Relaxed structures: P42/mnm RuO2(100) on R-3c Ni3C(01-12)

5 cells of RuO2(100) on 3 of Ni3C(01-12), with [010] along [2-1-10]; the film is strained by +1.8% and −3.5% in the plane and +0.7% along its normal. The learned potential PET-MAD placed the film on the substrate, for up to three pairs of terminations. DFT then relaxed up to 6 Å on each side of the interface, with the rest of the substrate held and the rest of the film rigid, and the same atoms of each slab alone.

The interface (24 C, 72 Ni, 60 O and 30 Ru atoms), relaxed in r2SCAN+rVV10:
186
Lattice="4.548 0 0 0 15.0117 0 0 0 40.32" pbc="T T F"
Ni 3.829 0.146 7.178
Ni 2.995 2.644 7.179
Ni 3.829 5.149 7.178
Ni 2.995 7.648 7.179
Ni 3.829 10.153 7.178
Ni 2.995 12.652 7.179
C 0.037 1.788 7.481
C 2.241 4.29 7.484
C 0.037 6.792 7.481
C 2.241 9.294 7.484
C 0.037 11.796 7.481
C 2.241 14.297 7.484
Ni 1.524 0.881 8.053
Ni 0.752 3.384 8.053
Ni 1.524 5.885 8.053
Ni 0.752 8.388 8.053
Ni 1.524 10.889 8.053
Ni 0.752 13.392 8.053
Ni 3.792 1.56 9.228
Ni 3.033 4.061 9.228
Ni 3.792 6.564 9.228
Ni 3.033 9.065 9.228
Ni 3.792 11.568 9.228
Ni 3.033 14.069 9.228
Ni 1.54 2.212 10.295
Ni 0.736 4.713 10.294
Ni 1.54 7.215 10.295
Ni 0.736 9.717 10.294
Ni 1.54 12.219 10.295
Ni 0.736 14.721 10.294
C 0.008 1.322 10.887
C 2.268 3.824 10.887
C 0.008 6.326 10.887
C 2.268 8.828 10.887
C 0.008 11.33 10.887
C 2.268 13.831 10.887
Ni 3.021 0.426 11.472
Ni 3.803 2.928 11.473
Ni 3.021 5.43 11.472
Ni 3.803 7.932 11.473
Ni 3.021 10.434 11.472
Ni 3.803 12.936 11.473
Ni 0.793 1.088 12.553
Ni 1.481 3.59 12.553
Ni 0.793 6.092 12.553
Ni 1.481 8.594 12.553
Ni 0.793 11.096 12.553
Ni 1.481 13.598 12.553
Ni 3.014 1.761 13.645
Ni 3.808 4.263 13.645
Ni 3.014 6.765 13.645
Ni 3.808 9.267 13.645
Ni 3.014 11.769 13.645
Ni 3.808 14.271 13.645
C 4.537 0.867 14.232
C 2.283 3.373 14.238
C 4.544 5.871 14.233
C 2.286 8.366 14.247
C 0.002 10.87 14.215
C 2.281 13.373 14.226
Ni 0.715 2.501 14.755
Ni 1.538 4.988 14.802
Ni 0.732 7.483 14.794
Ni 1.539 9.975 14.791
Ni 0.728 12.487 14.763
Ni 1.546 15.001 14.751
Ni 3.732 0.681 15.917
Ni 3.06 3.18 15.938
Ni 3.758 5.679 15.924
Ni 3.769 10.63 15.868
Ni 3.064 13.195 15.902
Ni 3.023 8.15 15.959
Ni 1.466 1.375 16.838
Ni 0.748 3.837 16.933
Ni 1.553 11.347 16.901
Ni 0.814 13.855 16.857
Ni 1.524 6.348 16.982
Ni 0.719 8.813 16.962
C 0.036 0.399 17.537
C 2.213 2.916 17.585
C 0.024 5.457 17.581
C 0.04 10.414 17.558
C 2.253 12.912 17.584
C 2.18 7.938 17.671
Ni 3.881 12.045 17.989
Ni 2.998 9.589 18.084
Ni 3.114 4.464 18.206
Ni 3.61 1.836 18.31
Ni 3.765 7.034 18.257
Ni 3.277 14.336 18.366
Ni 1.009 0.266 19.043
Ni 0.894 5.106 19.136
Ni 0.942 10.406 19.135
Ni 1.282 2.589 19.153
Ni 1.279 12.935 19.183
Ni 1.297 7.76 19.329
O 2.537 4.786 20.038
O 3.061 7.634 20.042
O 2.596 10.507 19.975
O 2.842 1.886 20.1
O 2.81 13.611 20.113
Ru 3.896 9.264 20.825
Ru 3.81 11.966 20.766
Ru 3.802 0.222 20.861
Ru 3.811 3.426 20.871
Ru 3.873 6.071 20.868
O 0.484 7.668 21.425
O 0.241 1.775 21.622
O 0.233 13.633 21.567
O 0.31 10.661 21.788
O 0.314 4.72 21.862
O 2.463 0.185 22.249
O 2.524 3.212 22.335
O 2.583 6.175 22.346
O 2.593 9.188 22.301
O 2.514 12.162 22.257
Ru 1.574 1.695 23.093
Ru 1.647 7.691 23.106
Ru 1.641 10.677 23.149
Ru 1.565 13.673 23.053
Ru 1.642 4.7 23.206
O 0.648 0.173 23.945
O 0.702 3.18 24.049
O 0.71 6.227 24.038
O 0.704 9.164 24.013
O 0.691 12.185 24.009
O 2.943 13.693 24.45
O 2.952 1.668 24.471
O 3 4.685 24.518
O 2.977 7.689 24.499
O 2.985 10.688 24.489
Ru 3.848 0.174 25.355
Ru 3.863 3.171 25.39
Ru 3.874 6.193 25.391
Ru 3.871 9.186 25.38
Ru 3.858 12.197 25.373
O 0.189 1.68 26.3
O 0.189 4.682 26.3
O 0.189 7.685 26.3
O 0.189 10.687 26.3
O 0.189 13.689 26.3
O 2.461 0.183 26.695
O 2.461 3.185 26.695
O 2.461 6.188 26.695
O 2.461 9.19 26.695
O 2.461 12.192 26.695
Ru 1.604 1.674 27.625
Ru 1.604 4.676 27.625
Ru 1.604 7.679 27.625
Ru 1.604 10.681 27.625
Ru 1.604 13.683 27.625
O 0.733 0.172 28.534
O 0.733 3.175 28.534
O 0.733 6.177 28.534
O 0.733 9.179 28.534
O 0.733 12.182 28.534
O 3.007 1.677 28.971
O 3.007 4.679 28.971
O 3.007 7.682 28.971
O 3.007 10.684 28.971
O 3.007 13.686 28.971
Ru 3.887 0.176 29.881
Ru 3.887 3.178 29.881
Ru 3.887 6.18 29.881
Ru 3.887 9.183 29.881
Ru 3.887 12.185 29.881
O 0.215 1.677 30.805
O 0.215 4.679 30.805
O 0.215 7.682 30.805
O 0.215 10.684 30.805
O 0.215 13.687 30.805
O 2.525 0.174 31.268
O 2.525 3.177 31.268
O 2.525 6.179 31.268
O 2.525 9.181 31.268
O 2.525 12.184 31.268
Ru 1.536 1.673 32.135
Ru 1.536 4.676 32.135
Ru 1.536 7.678 32.135
Ru 1.536 10.68 32.135
Ru 1.536 13.683 32.135
O 1.001 0.171 33.137
O 1.001 3.173 33.137
O 1.001 6.176 33.137
O 1.001 9.178 33.137
O 1.001 12.18 33.137

The strained slab of P42/mnm RuO2(100) alone (60 O and 30 Ru atoms), relaxed in r2SCAN+rVV10:
90
Lattice="4.548 0 0 0 15.0117 0 0 0 26.88" pbc="T T F"
O 3.29 1.663 6.857
O 3.289 4.665 6.859
O 3.291 7.668 6.857
O 3.293 10.669 6.858
O 3.293 13.673 6.858
Ru 3.818 0.163 7.868
Ru 3.817 3.164 7.87
Ru 3.817 6.167 7.87
Ru 3.818 9.168 7.868
Ru 3.819 12.171 7.869
O 0.275 1.662 8.711
O 0.274 4.665 8.709
O 0.275 7.668 8.712
O 0.274 10.67 8.713
O 0.274 13.672 8.713
O 2.509 0.162 9.207
O 2.509 3.164 9.207
O 2.509 6.166 9.207
O 2.509 9.168 9.207
O 2.508 12.171 9.206
Ru 1.617 1.663 10.12
Ru 1.617 4.665 10.12
Ru 1.617 7.668 10.12
Ru 1.617 10.67 10.119
Ru 1.617 13.672 10.119
O 0.718 0.162 11.016
O 0.716 3.164 11.014
O 0.716 6.166 11.014
O 0.718 9.169 11.016
O 0.72 12.171 11.018
O 2.991 1.663 11.47
O 2.991 4.665 11.47
O 2.991 7.668 11.47
O 2.99 10.67 11.47
O 2.99 13.672 11.47
Ru 3.869 0.162 12.377
Ru 3.869 3.164 12.377
Ru 3.869 6.167 12.377
Ru 3.869 9.169 12.377
Ru 3.869 12.171 12.377
O 0.195 1.663 13.295
O 0.195 4.665 13.295
O 0.195 7.667 13.295
O 0.195 10.669 13.295
O 0.195 13.672 13.295
O 2.467 0.165 13.689
O 2.467 3.168 13.689
O 2.467 6.17 13.689
O 2.467 9.172 13.689
O 2.467 12.175 13.689
Ru 1.611 1.656 14.619
Ru 1.611 4.659 14.619
Ru 1.611 7.661 14.619
Ru 1.611 10.663 14.619
Ru 1.611 13.666 14.619
O 0.739 0.155 15.529
O 0.739 3.157 15.529
O 0.739 6.16 15.529
O 0.739 9.162 15.529
O 0.739 12.164 15.529
O 3.013 1.659 15.965
O 3.013 4.662 15.965
O 3.013 7.664 15.965
O 3.013 10.666 15.965
O 3.013 13.669 15.965
Ru 3.893 0.158 16.876
Ru 3.893 3.161 16.876
Ru 3.893 6.163 16.876
Ru 3.893 9.165 16.876
Ru 3.893 12.168 16.876
O 0.222 1.66 17.799
O 0.222 4.662 17.799
O 0.222 7.664 17.799
O 0.222 10.667 17.799
O 0.222 13.669 17.799
O 2.532 0.157 18.263
O 2.532 3.159 18.263
O 2.532 6.161 18.263
O 2.532 9.164 18.263
O 2.532 12.166 18.263
Ru 1.542 1.656 19.13
Ru 1.542 4.658 19.13
Ru 1.542 7.66 19.13
Ru 1.542 10.663 19.13
Ru 1.542 13.665 19.13
O 1.007 0.154 20.132
O 1.007 3.156 20.132
O 1.007 6.158 20.132
O 1.007 9.161 20.132
O 1.007 12.163 20.132

The interface (24 C, 72 Ni, 60 O and 30 Ru atoms), relaxed in r2SCAN+rVV10:
186
Lattice="4.548 0 0 0 15.0117 0 0 0 40.32" pbc="T T F"
Ni 3.619 1.508 6.658
Ni 3.202 4.01 6.656
Ni 3.619 6.512 6.658
Ni 3.202 9.014 6.656
Ni 3.619 11.516 6.658
Ni 3.202 14.018 6.656
Ni 1.522 2.223 7.643
Ni 0.754 4.725 7.64
Ni 1.522 7.227 7.643
Ni 0.754 9.729 7.64
Ni 1.522 12.231 7.643
Ni 0.754 14.733 7.64
C 4.531 1.326 8.168
C 2.292 3.828 8.168
C 4.531 6.33 8.168
C 2.292 8.832 8.168
C 4.531 11.334 8.168
C 2.292 13.836 8.168
Ni 3.01 0.421 8.843
Ni 3.812 2.924 8.843
Ni 3.01 5.425 8.843
Ni 3.812 7.927 8.843
Ni 3.01 10.429 8.843
Ni 3.812 12.931 8.843
Ni 0.774 1.103 9.881
Ni 1.499 3.605 9.882
Ni 0.774 6.107 9.881
Ni 1.499 8.609 9.882
Ni 0.774 11.111 9.881
Ni 1.499 13.613 9.882
Ni 3.006 1.758 10.989
Ni 3.816 4.26 10.989
Ni 3.006 6.762 10.989
Ni 3.816 9.264 10.989
Ni 3.006 11.766 10.989
Ni 3.816 14.268 10.989
C 0 0.87 11.549
C 2.274 3.372 11.549
C 0 5.874 11.549
C 2.274 8.376 11.549
C 0 10.878 11.549
C 2.274 13.38 11.549
Ni 0.741 2.482 12.133
Ni 1.534 4.984 12.133
Ni 0.741 7.486 12.133
Ni 1.534 9.987 12.133
Ni 0.741 12.489 12.133
Ni 1.534 14.991 12.133
Ni 3.755 0.653 13.225
Ni 3.067 3.155 13.225
Ni 3.755 5.657 13.225
Ni 3.067 8.159 13.225
Ni 3.755 10.66 13.225
Ni 3.067 13.162 13.225
Ni 1.544 1.347 14.303
Ni 0.754 3.838 14.326
Ni 1.538 6.338 14.32
Ni 0.753 8.825 14.326
Ni 1.538 11.325 14.295
Ni 0.75 13.835 14.292
C 0.011 0.441 14.866
C 2.281 2.945 14.919
C 0.005 5.447 14.899
C 2.283 7.937 14.92
C 0.01 10.436 14.892
C 2.279 12.937 14.88
Ni 3.82 2.049 15.468
Ni 3.029 4.547 15.495
Ni 3.811 7.042 15.51
Ni 3.033 9.541 15.487
Ni 3.808 12.039 15.468
Ni 3.033 14.546 15.452
Ni 0.834 0.225 16.504
Ni 1.492 12.689 16.527
Ni 1.486 2.707 16.612
Ni 0.816 5.22 16.575
Ni 1.499 7.735 16.62
Ni 0.813 10.23 16.57
Ni 3.07 0.877 17.643
Ni 3.805 13.368 17.631
Ni 3.736 3.385 17.679
Ni 3.001 5.888 17.75
Ni 3.755 8.422 17.707
Ni 3.006 10.883 17.712
C 0 14.939 18.112
C 4.519 4.971 18.185
C 4.529 10.039 18.195
C 2.319 12.493 18.211
C 2.306 2.425 18.287
C 2.299 7.512 18.314
Ni 1.596 14.104 18.637
Ni 0.804 1.431 18.822
Ni 0.75 6.555 18.77
Ni 0.732 11.691 18.75
Ni 1.424 3.977 18.864
Ni 1.453 9.111 18.858
O 0.7 0.726 20.517
O 0.257 6.597 20.546
O 0.628 12.435 20.477
O 0.687 3.766 20.562
O 0.719 9.399 20.564
Ru 1.516 14.075 21.329
Ru 1.542 2.195 21.431
Ru 1.492 5.296 21.397
Ru 1.502 7.877 21.403
Ru 1.528 10.987 21.401
O 2.493 0.587 22.136
O 2.499 12.57 22.124
O 2.538 3.703 22.176
O 2.54 9.48 22.162
O 2.624 6.578 22.288
O 0.216 11.055 22.744
O 0.175 14.089 22.678
O 0.213 2.112 22.753
O 0.264 5.107 22.859
O 0.272 8.061 22.858
Ru 3.838 0.582 23.569
Ru 3.857 3.604 23.635
Ru 3.859 9.568 23.628
Ru 3.838 12.583 23.567
Ru 3.898 6.585 23.714
O 2.93 2.089 24.484
O 2.929 11.079 24.481
O 2.928 14.087 24.462
O 2.967 5.082 24.573
O 2.964 8.089 24.566
O 0.659 12.593 24.95
O 0.66 0.574 24.953
O 0.676 3.57 24.994
O 0.702 6.585 25.036
O 0.674 9.599 24.994
Ru 1.557 2.072 25.873
Ru 1.568 5.074 25.904
Ru 1.568 8.096 25.902
Ru 1.556 11.097 25.872
Ru 1.555 14.089 25.862
O 2.435 0.579 26.804
O 2.435 3.582 26.804
O 2.435 6.584 26.804
O 2.435 9.586 26.804
O 2.435 12.589 26.804
O 0.159 2.085 27.199
O 0.159 5.087 27.199
O 0.159 8.089 27.199
O 0.159 11.092 27.199
O 0.159 14.094 27.199
Ru 3.851 0.573 28.129
Ru 3.851 3.575 28.129
Ru 3.851 6.578 28.129
Ru 3.851 9.58 28.129
Ru 3.851 12.582 28.129
O 2.979 2.074 29.038
O 2.979 5.076 29.038
O 2.979 8.079 29.038
O 2.979 11.081 29.038
O 2.979 14.083 29.038
O 0.706 0.576 29.474
O 0.706 3.579 29.474
O 0.706 6.581 29.474
O 0.706 9.583 29.474
O 0.706 12.586 29.474
Ru 1.586 2.077 30.385
Ru 1.586 5.08 30.385
Ru 1.586 8.082 30.385
Ru 1.586 11.085 30.385
Ru 1.586 14.087 30.385
O 2.462 0.577 31.308
O 2.462 3.579 31.308
O 2.462 6.581 31.308
O 2.462 9.584 31.308
O 2.462 12.586 31.308
O 0.224 2.076 31.772
O 0.224 5.078 31.772
O 0.224 8.081 31.772
O 0.224 11.083 31.772
O 0.224 14.085 31.772
Ru 3.783 0.573 32.639
Ru 3.783 3.575 32.639
Ru 3.783 6.577 32.639
Ru 3.783 9.58 32.639
Ru 3.783 12.582 32.639
O 3.247 2.073 33.641
O 3.247 5.075 33.641
O 3.247 8.077 33.641
O 3.247 11.08 33.641
O 3.247 14.082 33.641
